Relaxed structures from a DFT study of Cr on Ga's site at the As core of the 30° Shockley partial in GaAs (F-43m)

They can include metastable forms and reference structures, such as a clean host or a free molecule. Learned potentials proposed many of the starting structures, and made any amorphous part.

The defect in the dipole's cell (As288CrGa287, net moment 3 μB), relaxed in r2SCAN:
576
Lattice="21.4436 -19.6645 0.9696 20.3312 19.6645 -0.8532 0 0 16.0337" pbc="T T T"
As 12.493 9.405 -0.36
Ga 28.709 10.247 -0.259
As 17.193 6.129 -0.183
Ga 26.457 6.938 -0.198
As 19.484 9.392 -0.159
As 26.418 9.39 -0.197
Ga 14.828 10.215 -0.232
Ga 21.8 10.205 -0.151
As 14.853 12.676 -0.203
As 21.915 2.852 -0.071
Ga 17.259 3.677 -0.119
Ga 24.22 3.671 -0.096
As 24.151 6.123 -0.147
Ga 19.514 6.939 -0.149
As 21.796 12.66 -0.115
Ga 17.184 13.488 -0.128
Ga 24.105 13.476 -0.137
As 24.134 15.93 -0.066
Ga 15.214 0.403 0.047
Ga 22.029 0.4 0.044
As 17.25 15.944 -0.042
Ga 19.581 16.778 -0.014
As 12.969 -0.477 0.133
Ga 26.863 -2.856 0.236
Ga 12.982 -2.945 0.267
Cr 10.664 -6.402 0.351
As 31.644 -3.584 0.395
Ga 31.623 -6.066 0.495
As 10.773 -3.996 0.47
As 8.337 -6.976 0.724
Ga 6.098 -2.906 0.731
Ga 34 -2.805 0.863
As 6.142 -0.432 0.864
Ga 3.905 0.441 0.971
As 41.225 -0.423 1.102
Ga 38.935 0.413 1.162
As 4.222 2.883 1.204
As 34.162 -0.362 1.28
Ga 6.586 3.676 1.267
As 6.639 6.136 1.367
Ga 34.488 3.753 1.505
As 34.525 6.197 1.532
Ga 8.983 6.926 1.555
Ga 11.328 10.253 1.617
As 11.425 2.793 1.679
As 32.19 3 1.677
As 13.687 6.124 1.72
Ga 29.906 6.998 1.678
As 29.883 9.436 1.707
As 9.591 -0.668 1.764
Ga 13.74 3.666 1.795
As 27.62 6.135 1.796
Ga 16.015 6.942 1.806
As 15.997 9.399 1.787
Ga 18.322 10.211 1.843
Ga 25.258 10.196 1.819
As 18.432 2.854 1.909
As 25.382 2.855 1.912
Ga 20.744 3.668 1.92
Ga 27.679 3.679 1.853
As 20.676 6.119 1.864
Ga 22.988 6.931 1.858
As 22.95 9.383 1.851
As 25.197 12.644 1.875
As 18.334 12.668 1.88
Ga 20.653 13.487 1.902
As 23.221 -0.42 2.046
As 30.044 -0.406 1.956
Ga 25.522 0.403 2.009
As 20.707 15.942 1.984
Ga 23.023 16.773 1.967
As 16.277 -0.418 2.109
Ga 11.765 0.375 2.068
Ga 18.576 0.406 2.065
As 18.73 -16.788 2.207
Ga 21.042 -15.957 2.175
As 21.107 -13.502 2.247
As 21.046 -3.685 2.185
Ga 16.408 -2.871 2.206
Ga 23.358 -2.871 2.189
Ga 16.498 -12.665 2.307
Ga 23.427 -12.685 2.258
As 16.502 -10.216 2.325
As 23.451 -10.228 2.284
Ga 18.812 -9.405 2.283
Ga 25.776 -9.415 2.329
As 18.793 -6.952 2.263
As 25.77 -6.958 2.302
Ga 14.113 -6.158 2.312
Ga 21.104 -6.137 2.251
As 14.114 -3.706 2.294
As 28.054 -3.678 2.283
Ga 30.374 -2.819 2.321
As 11.785 -6.95 2.44
Ga 28.095 -6.135 2.376
Ga 9.558 -3.067 2.393
Ga 32.17 0.659 2.378
As 30.45 -10.261 2.482
Ga 11.857 -9.408 2.45
As 32.793 -6.934 2.536
Ga 7.143 -6.204 2.691
As 7.237 -3.763 2.687
Ga 7.504 0.394 2.75
Ga 35.134 -6.149 2.759
As 35.19 -3.691 2.845
Ga 37.546 -2.888 2.941
As 2.833 -0.426 2.98
Ga 0.549 0.42 3.039
As 37.79 -0.435 3.148
Ga 35.507 0.37 3.245
As 7.801 2.813 3.259
As 35.616 2.86 3.459
Ga 10.171 3.579 3.606
As 10.165 6.066 3.591
Ga 33.372 7.003 3.55
As 12.493 9.404 3.649
Ga 31.084 3.85 3.693
As 31.048 6.265 3.685
Ga 12.492 6.929 3.698
Ga 28.728 10.226 3.732
As 14.926 2.85 3.843
As 28.842 2.863 3.845
As 17.187 6.123 3.827
Ga 26.462 6.947 3.806
As 19.484 9.391 3.85
As 26.425 9.397 3.809
Ga 14.825 10.22 3.779
As 14.844 12.683 3.809
As 21.917 2.851 3.934
Ga 17.252 3.669 3.894
Ga 24.219 3.669 3.911
As 24.157 6.123 3.859
Ga 19.509 6.936 3.862
Ga 21.8 10.207 3.861
As 21.79 12.664 3.905
Ga 17.176 13.489 3.888
Ga 24.093 13.488 3.893
As 24.174 15.946 3.943
Ga 22.062 0.401 4.041
Ga 28.914 0.382 3.981
As 17.232 15.945 3.979
Ga 19.56 16.775 4.002
As 19.767 -0.419 4.06
As 26.629 -0.422 4.057
Ga 15.056 0.406 4.083
As 22.185 -16.783 4.172
Ga 17.578 -15.962 4.229
Ga 24.514 -15.953 4.184
As 17.576 -3.69 4.207
As 24.533 -3.692 4.216
Ga 19.879 -2.871 4.178
As 12.733 -0.442 4.194
As 17.639 -13.503 4.293
As 24.585 -13.499 4.266
Ga 19.95 -12.683 4.259
Ga 26.918 -12.689 4.329
As 19.967 -10.227 4.284
As 26.953 -10.227 4.347
Ga 15.344 -9.407 4.337
Ga 22.283 -9.411 4.284
As 15.305 -6.961 4.305
As 22.269 -6.957 4.263
Ga 17.617 -6.142 4.258
Ga 24.589 -6.145 4.29
Ga 12.936 -2.891 4.289
Ga 26.851 -2.866 4.252
As 13.038 -10.22 4.422
As 29.301 -6.934 4.406
As 31.661 -3.582 4.4
Ga 29.286 -9.408 4.458
Ga 10.653 -6.148 4.482
Ga 31.63 -6.065 4.501
As 10.633 -3.67 4.5
As 8.363 -6.992 4.635
Ga 6.163 -2.9 4.736
As 6.414 -0.439 4.824
Ga 34.041 -2.843 4.856
Ga 4.088 0.416 4.942
Ga 32.257 0.653 4.862
As 41.153 -0.424 5.133
Ga 38.865 0.416 5.204
As 4.249 2.872 5.202
As 34.38 -0.429 5.275
Ga 6.599 3.671 5.259
As 6.648 6.134 5.363
Ga 34.509 3.761 5.481
As 34.53 6.204 5.535
As 32.228 2.978 5.641
Ga 8.988 6.927 5.556
Ga 11.328 10.256 5.625
As 11.386 2.783 5.712
As 13.676 6.112 5.734
Ga 29.901 7.007 5.716
As 29.886 9.443 5.724
Ga 13.723 3.649 5.814
Ga 27.671 3.683 5.831
As 27.616 6.139 5.804
Ga 16.008 6.935 5.815
As 15.995 9.394 5.793
Ga 25.264 10.196 5.826
As 30.245 -0.349 5.95
As 18.439 2.856 5.915
As 25.375 2.855 5.921
Ga 20.749 3.669 5.928
As 20.68 6.122 5.871
Ga 22.992 6.933 5.863
As 22.956 9.385 5.859
Ga 18.321 10.207 5.851
As 25.247 12.646 5.869
As 18.332 12.664 5.889
Ga 20.648 13.487 5.915
Ga 18.595 0.406 6.038
Ga 25.484 0.401 6.048
As 20.713 15.943 5.984
Ga 23.029 16.782 5.963
As 16.303 -0.423 6.055
As 23.194 -0.424 6.073
As 18.716 -16.786 6.219
Ga 21.032 -15.955 6.186
As 21.041 -3.687 6.198
Ga 16.41 -2.875 6.201
Ga 23.353 -2.874 6.2
As 21.102 -13.5 6.256
Ga 16.502 -12.663 6.311
Ga 23.422 -12.677 6.268
As 16.501 -10.214 6.334
As 23.453 -10.222 6.291
Ga 18.81 -9.404 6.291
Ga 25.779 -9.409 6.339
As 18.781 -6.952 6.267
As 25.781 -6.95 6.308
Ga 14.156 -6.163 6.323
Ga 21.096 -6.14 6.257
As 14.118 -3.711 6.273
As 28.078 -3.659 6.287
Ga 30.403 -2.782 6.319
Ga 11.625 0.382 6.267
Ga 11.872 -9.442 6.438
As 11.859 -7.004 6.425
Ga 28.108 -6.121 6.382
As 30.452 -10.261 6.488
As 32.789 -6.932 6.547
Ga 9.518 -3.009 6.624
Ga 7.218 -6.215 6.665
As 7.221 -3.775 6.727
Ga 35.129 -6.145 6.78
As 35.174 -3.686 6.882
As 2.871 -0.416 6.921
Ga 37.525 -2.875 6.963
Ga 0.581 0.422 6.996
Ga 7.35 0.434 6.952
As 37.705 -0.415 7.205
As 9.515 -0.615 7.254
Ga 35.41 0.45 7.335
As 7.758 2.853 7.29
As 35.598 2.909 7.479
Ga 10.149 3.603 7.63
As 10.155 6.082 7.604
Ga 33.371 6.996 7.564
Ga 31.085 3.732 7.679
As 31.069 6.184 7.683
Ga 12.488 6.934 7.708
As 12.493 9.407 7.657
Ga 28.723 10.225 7.743
As 14.949 2.852 7.85
As 28.814 2.887 7.843
As 17.196 6.133 7.834
Ga 26.458 6.937 7.818
As 26.426 9.389 7.817
Ga 14.828 10.216 7.786
As 14.851 12.677 7.816
Ga 29.002 0.442 7.914
As 21.914 2.851 7.945
Ga 17.262 3.682 7.898
Ga 24.219 3.67 7.921
As 24.151 6.122 7.869
Ga 19.516 6.941 7.869
As 19.487 9.395 7.859
Ga 21.804 10.207 7.868
As 21.803 12.662 7.908
Ga 17.182 13.49 7.894
Ga 24.114 13.477 7.887
As 26.702 -0.409 8.033
As 17.25 15.945 7.976
As 24.136 15.932 7.952
Ga 19.58 16.779 8.005
As 19.726 -0.416 8.078
Ga 15.216 0.413 8.065
Ga 22.028 0.399 8.06
As 22.192 -16.783 8.172
Ga 17.578 -15.957 8.244
Ga 24.521 -15.955 8.182
As 17.564 -3.685 8.218
As 24.544 -3.685 8.221
Ga 19.869 -2.867 8.188
As 12.971 -0.458 8.152
As 17.638 -13.5 8.302
As 24.588 -13.5 8.265
Ga 19.95 -12.681 8.269
Ga 26.923 -12.697 8.331
As 19.97 -10.226 8.29
Ga 15.338 -9.411 8.349
Ga 22.287 -9.409 8.292
As 15.315 -6.96 8.325
As 22.278 -6.954 8.263
Ga 17.622 -6.139 8.272
Ga 24.598 -6.14 8.293
Ga 12.989 -2.919 8.294
Ga 26.863 -2.857 8.252
As 13.029 -10.22 8.44
As 26.953 -10.233 8.354
As 29.296 -6.937 8.416
As 31.643 -3.584 8.412
Ga 29.285 -9.412 8.465
Ga 10.727 -6.304 8.474
Ga 31.623 -6.066 8.512
As 10.758 -3.896 8.489
As 8.391 -7.006 8.637
Ga 6.099 -2.901 8.748
Ga 33.999 -2.803 8.88
As 6.14 -0.427 8.882
Ga 3.902 0.443 8.989
As 41.224 -0.422 9.121
Ga 38.934 0.414 9.179
As 4.22 2.885 9.221
As 34.162 -0.36 9.297
Ga 6.581 3.686 9.285
As 6.637 6.143 9.385
Ga 34.488 3.753 9.523
As 34.526 6.196 9.552
Ga 8.982 6.929 9.573
Ga 11.328 10.255 9.635
As 11.429 2.808 9.697
As 32.189 3.003 9.697
As 13.69 6.131 9.737
Ga 29.91 7.001 9.696
As 29.893 9.44 9.723
As 9.585 -0.622 9.78
Ga 13.744 3.675 9.812
As 27.624 6.138 9.813
Ga 16.018 6.947 9.823
As 16 9.403 9.804
Ga 25.273 10.203 9.833
As 18.435 2.858 9.926
As 25.384 2.857 9.929
Ga 20.748 3.672 9.937
Ga 27.681 3.681 9.87
As 20.681 6.124 9.881
Ga 22.994 6.937 9.875
As 22.963 9.39 9.867
Ga 18.325 10.214 9.86
As 18.339 12.671 9.899
As 25.27 12.654 9.87
Ga 20.66 13.488 9.922
As 30.044 -0.405 9.974
Ga 25.523 0.404 10.025
As 20.709 15.944 10.001
Ga 23.026 16.774 9.984
As 16.281 -0.415 10.124
As 23.223 -0.419 10.062
Ga 11.768 0.395 10.087
Ga 18.579 0.409 10.082
As 18.729 -16.786 10.224
Ga 21.041 -15.956 10.191
As 21.05 -3.684 10.199
Ga 16.415 -2.868 10.224
Ga 23.361 -2.869 10.204
As 21.106 -13.501 10.264
Ga 16.5 -12.67 10.322
Ga 23.427 -12.684 10.275
As 16.507 -10.221 10.338
As 23.451 -10.228 10.3
Ga 18.816 -9.406 10.297
Ga 25.776 -9.415 10.346
As 18.812 -6.954 10.263
As 25.769 -6.958 10.318
Ga 14.166 -6.157 10.343
Ga 21.117 -6.137 10.258
As 14.123 -3.704 10.31
As 28.054 -3.678 10.3
Ga 30.374 -2.818 10.338
Ga 28.094 -6.134 10.392
Ga 9.559 -3.011 10.423
Ga 32.17 0.661 10.397
As 30.449 -10.259 10.5
Ga 11.879 -9.439 10.477
As 11.872 -6.999 10.486
As 32.791 -6.933 10.553
Ga 7.244 -6.201 10.666
As 7.254 -3.757 10.696
Ga 35.132 -6.147 10.777
Ga 7.496 0.412 10.767
As 35.189 -3.689 10.862
Ga 37.545 -2.887 10.958
As 2.833 -0.425 10.998
Ga 0.549 0.421 11.057
As 37.79 -0.433 11.166
Ga 35.507 0.37 11.262
As 7.797 2.825 11.277
As 35.616 2.861 11.477
Ga 10.171 3.583 11.624
As 10.164 6.069 11.61
Ga 33.379 6.999 11.579
Ga 31.084 3.857 11.713
As 31.05 6.274 11.706
Ga 12.492 6.93 11.716
As 12.494 9.405 11.667
As 17.191 6.126 11.843
Ga 26.468 6.953 11.824
As 26.438 9.404 11.825
Ga 14.825 10.221 11.795
Ga 28.743 10.234 11.751
As 14.844 12.684 11.825
As 14.929 2.855 11.859
As 28.843 2.866 11.862
Ga 17.255 3.673 11.91
Ga 24.223 3.674 11.928
As 24.163 6.128 11.876
Ga 19.513 6.94 11.878
As 19.489 9.395 11.865
Ga 21.807 10.21 11.875
As 21.82 12.667 11.913
Ga 17.176 13.49 11.903
Ga 24.136 13.487 11.89
Ga 28.915 0.384 11.999
As 21.921 2.856 11.951
As 17.232 15.946 11.995
As 24.183 15.946 11.956
Ga 19.561 16.776 12.018
As 19.773 -0.414 12.076
As 26.63 -0.42 12.074
Ga 15.061 0.411 12.098
Ga 22.066 0.406 12.057
As 22.184 -16.782 12.19
Ga 17.578 -15.961 12.247
Ga 24.513 -15.953 12.202
As 17.589 -3.687 12.222
As 24.534 -3.691 12.233
Ga 19.888 -2.865 12.194
As 12.738 -0.437 12.207
As 17.64 -13.502 12.311
As 24.584 -13.498 12.283
Ga 19.95 -12.682 12.277
Ga 26.917 -12.687 12.349
As 19.968 -10.226 12.301
Ga 22.284 -9.41 12.301
As 15.384 -6.967 12.3
As 22.27 -6.955 12.28
Ga 17.671 -6.138 12.266
Ga 24.59 -6.145 12.307
Ga 12.951 -2.885 12.305
Ga 26.851 -2.864 12.269
As 26.951 -10.225 12.366
Ga 15.359 -9.413 12.355
As 29.298 -6.934 12.424
As 31.66 -3.582 12.418
As 13.053 -10.228 12.452
Ga 29.285 -9.407 12.476
Ga 10.704 -6.142 12.485
Ga 31.628 -6.065 12.518
As 10.648 -3.665 12.508
As 8.406 -6.983 12.657
Ga 6.173 -2.907 12.748
As 6.417 -0.443 12.838
Ga 34.039 -2.842 12.873
Ga 32.256 0.655 12.88
Ga 4.091 0.414 12.96
As 41.153 -0.424 13.15
Ga 38.865 0.417 13.222
As 4.25 2.871 13.219
As 34.379 -0.428 13.293
Ga 6.599 3.67 13.28
As 6.648 6.133 13.383
Ga 34.51 3.759 13.502
As 34.535 6.2 13.561
Ga 8.987 6.927 13.574
Ga 11.327 10.256 13.642
As 11.384 2.776 13.729
As 32.229 2.98 13.659
Ga 29.908 7.032 13.738
Ga 13.722 3.645 13.83
Ga 27.675 3.692 13.849
As 13.676 6.109 13.75
As 27.624 6.15 13.822
Ga 16.008 6.934 13.831
As 15.995 9.393 13.809
As 29.899 9.476 13.754
Ga 25.268 10.197 13.84
As 18.441 2.86 13.932
As 25.379 2.86 13.938
Ga 20.752 3.673 13.944
As 20.682 6.124 13.888
Ga 22.995 6.936 13.879
As 22.958 9.387 13.875
Ga 18.322 10.207 13.866
As 25.263 12.645 13.886
As 18.338 12.664 13.9
Ga 20.658 13.486 13.92
As 30.245 -0.348 13.967
As 20.716 15.942 13.997
Ga 23.032 16.779 13.976
As 16.311 -0.415 14.07
As 23.197 -0.42 14.09
Ga 18.601 0.412 14.054
Ga 25.486 0.406 14.065
As 18.716 -16.785 14.237
Ga 21.032 -15.955 14.204
As 21.045 -3.685 14.216
Ga 16.426 -2.864 14.215
Ga 23.355 -2.871 14.218
As 21.102 -13.499 14.275
Ga 16.505 -12.663 14.331
Ga 23.422 -12.676 14.286
As 23.452 -10.221 14.31
Ga 18.815 -9.402 14.311
As 18.795 -6.95 14.293
As 25.778 -6.949 14.328
Ga 14.252 -6.153 14.292
Ga 21.105 -6.138 14.28
As 14.141 -3.705 14.282
As 28.077 -3.658 14.305
Ga 30.402 -2.782 14.337
Ga 11.627 0.371 14.283
As 16.507 -10.213 14.357
Ga 25.778 -9.408 14.357
As 11.976 -6.943 14.408
Ga 28.106 -6.12 14.4
As 30.451 -10.261 14.506
Ga 11.892 -9.397 14.456
As 32.789 -6.933 14.564
Ga 9.535 -3.046 14.644
Ga 7.243 -6.22 14.703
As 7.226 -3.78 14.745
Ga 35.128 -6.146 14.796
As 35.174 -3.687 14.898
As 2.872 -0.418 14.937
Ga 37.525 -2.876 14.979
Ga 0.582 0.421 15.012
Ga 7.359 0.415 14.967
As 37.706 -0.416 15.222
As 9.525 -0.65 15.272
As 7.764 2.838 15.305
Ga 35.411 0.448 15.353
As 35.6 2.906 15.497
Ga 10.15 3.598 15.647
As 10.155 6.078 15.621
Ga 33.37 7.007 15.582
Ga 31.086 3.736 15.695
As 31.07 6.19 15.7
Ga 12.488 6.931 15.724
Ga 29.002 0.444 15.931
As 14.945 2.844 15.866
As 28.815 2.889 15.859
As 19.727 -0.415 16.095
As 26.702 -0.408 16.05
As 22.193 -16.783 16.189
Ga 24.522 -15.956 16.199
As 17.566 -3.684 16.236
As 24.544 -3.684 16.24
Ga 19.87 -2.866 16.206
Ga 17.579 -15.956 16.263
As 17.639 -13.499 16.323
As 24.589 -13.501 16.283
Ga 19.95 -12.68 16.288
Ga 26.924 -12.699 16.35
As 19.97 -10.224 16.311
Ga 22.286 -9.408 16.311
As 15.317 -6.952 16.347
As 22.276 -6.953 16.29
Ga 17.624 -6.138 16.298
Ga 24.595 -6.139 16.315
As 26.953 -10.234 16.372
Ga 15.339 -9.403 16.368
As 29.295 -6.937 16.434
As 13.027 -10.206 16.46
Ga 29.285 -9.412 16.483
